Relaxed structures: In0.3125Al0.25Ga0.4375As/ZnTe on InAs0.25P0.75(110)

Each layer is strained to the substrate's lattice, and an alloy is one quasirandom cell.

Bulk In0.3125Al0.25Ga0.4375As, strained in its (110) plane (4 Al, 16 As, 7 Ga and 5 In atoms), relaxed in r2SCAN+rVV10:
32
Lattice="8.3934 0 0 0 11.87 0 0 0 8.0754" pbc="T T T"
As 6.308 4.576 0.926
As 2.087 4.671 1.007
Al 4.213 6.008 0.995
Ga 8.376 6.009 0.99
As 2.113 10.398 0.997
As 6.279 10.376 1.007
Al 4.212 11.792 0.988
Ga 8.374 11.784 0.991
As 4.191 1.384 2.927
As 8.385 7.517 2.928
As 0 1.319 3.034
In 2.091 2.95 2.99
In 6.299 2.94 2.996
As 4.212 7.46 3.029
Al 2.096 8.891 2.994
Ga 6.303 8.888 2.996
As 2.204 4.558 5.045
As 6.198 4.465 5.135
Al 4.218 5.995 5.063
In 8.376 5.975 5.057
As 2.001 10.289 5.056
As 6.384 10.269 5.05
In 4.208 11.769 5.073
Ga 8.371 11.77 5.071
As 8.3 1.414 7.067
In 2.096 2.95 7.101
Ga 6.296 2.966 7.102
As 4.201 7.479 7.066
Ga 2.095 8.895 7.098
Ga 6.301 8.889 7.099
As 4.296 1.481 7.172
As 8.392 7.535 7.157

Bulk ZnTe, strained in its (110) plane (ZnTe), relaxed in r2SCAN+rVV10:
{"group": "Imm2", "cell": {"a": 4.197, "b": 4.391, "c": 5.935}, "sites": [["Te", "2b", 0, 0.5, 0.2458], ["Zn", "2a", 0, 0, 0.0042]]}

A superlattice of the two layers (8 Al, 32 As, 14 Ga, 10 In, 32 Te and 32 Zn atoms), relaxed in r2SCAN:
128
Lattice="8.3934 0 0 0 11.87 0 0 0 33.714" pbc="T T T"
As 2.1 4.597 0.888
As 6.295 4.594 0.925
Ga 0.001 5.915 1.035
As 2.111 10.377 1.03
As 6.286 10.388 1.01
Al 4.194 11.734 1.04
Al 4.197 5.93 1.091
Ga 0.003 11.71 1.145
As 4.194 1.396 2.91
In 2.093 2.954 2.93
As 8.392 7.513 2.897
In 6.298 2.95 2.976
As 4.202 7.461 3.042
Al 2.096 8.884 3.001
Ga 6.299 8.882 2.969
As 0 1.344 3.08
As 2.202 4.552 5.005
In 8.374 5.971 5.038
As 6.382 10.255 5.037
As 6.193 4.464 5.127
Al 4.214 5.991 5.066
As 1.998 10.284 5.058
In 4.207 11.764 5.053
Ga 8.367 11.762 5.086
As 8.296 1.414 7.067
In 2.093 2.947 7.071
Ga 6.291 2.963 7.093
As 4.196 7.474 7.063
As 8.39 7.527 7.147
Ga 2.092 8.892 7.095
Ga 6.297 8.883 7.089
As 4.293 1.474 7.157
As 6.301 4.572 8.995
As 2.085 4.66 9.066
Al 4.207 6.002 9.06
Ga 8.373 6.001 9.061
As 2.109 10.399 9.062
As 6.276 10.376 9.067
Al 4.208 11.794 9.058
Ga 8.37 11.784 9.058
As 4.187 1.377 11.008
As 8.384 7.51 11.003
Al 2.092 8.886 11.045
Ga 6.299 8.878 11.044
As 8.391 1.32 11.092
In 6.294 2.937 11.064
In 2.089 2.953 11.062
As 4.206 7.457 11.084
As 2.2 4.578 13.122
Al 4.213 6.002 13.121
As 1.997 10.29 13.097
As 6.384 10.268 13.092
Ga 8.369 11.765 13.118
As 6.193 4.487 13.194
In 8.373 5.987 13.156
In 4.205 11.757 13.161
Ga 6.287 2.872 15.045
As 8.292 1.415 15.08
In 2.099 2.865 15.078
As 4.199 7.455 15.121
Ga 2.09 8.804 15.053
Ga 6.306 8.799 15.061
As 4.296 1.464 15.248
As 0.001 7.497 15.289
Zn 8.371 0.086 17.109
Zn 4.217 6.062 17.114
Zn 4.223 0.078 17.212
Te 6.303 4.431 17.241
Zn 8.381 6.053 17.218
Te 2.104 10.389 17.225
Te 6.295 10.344 17.259
Te 2.1 4.513 17.373
Te 0.004 1.435 19.4
Zn 6.304 2.985 19.445
Te 4.205 7.383 19.42
Zn 2.107 8.928 19.433
Te 4.201 1.451 19.461
Zn 2.097 2.982 19.5
Te 0 7.4 19.481
Zn 6.294 8.923 19.474
Zn 0.003 0.03 21.624
Te 6.299 4.424 21.639
Zn 4.198 5.96 21.627
Te 2.103 10.364 21.635
Zn 4.196 0.035 21.659
Te 2.097 4.426 21.678
Zn 0.001 5.963 21.664
Te 6.294 10.373 21.655
Te 0.003 1.454 23.837
Zn 6.3 2.994 23.839
Te 0.001 7.403 23.849
Te 4.199 7.394 23.832
Zn 2.103 8.932 23.836
Zn 6.294 8.932 23.846
Te 4.199 1.463 23.854
Zn 2.098 2.992 23.864
Zn 0.001 0.021 26.039
Zn 4.198 0.019 26.039
Te 2.098 4.437 26.045
Te 6.297 4.432 26.034
Zn -0.001 5.97 26.038
Zn 4.199 5.971 26.038
Te 2.1 10.356 26.043
Te 6.295 10.357 26.048
Te 0.002 1.454 28.241
Te 4.198 1.462 28.226
Zn 2.098 2.991 28.225
Zn 6.3 2.992 28.225
Te 0.001 7.402 28.231
Te 4.199 7.395 28.247
Zn 2.101 8.936 28.255
Zn 6.295 8.935 28.255
Zn 4.198 0.035 30.418
Te 2.096 4.4 30.426
Te 6.3 4.396 30.437
Zn 0 5.939 30.399
Zn 4.199 5.934 30.429
Zn 0.001 0.04 30.457
Te 2.099 10.367 30.458
Te 6.296 10.369 30.454
Te 4.201 1.48 32.627
Te 0 7.434 32.558
Te 4.199 7.436 32.609
Te 0.002 1.461 32.692
Zn 2.089 3.084 32.715
Zn 6.312 3.091 32.741
Zn 2.088 9.02 32.738
Zn 6.309 9.02 32.729
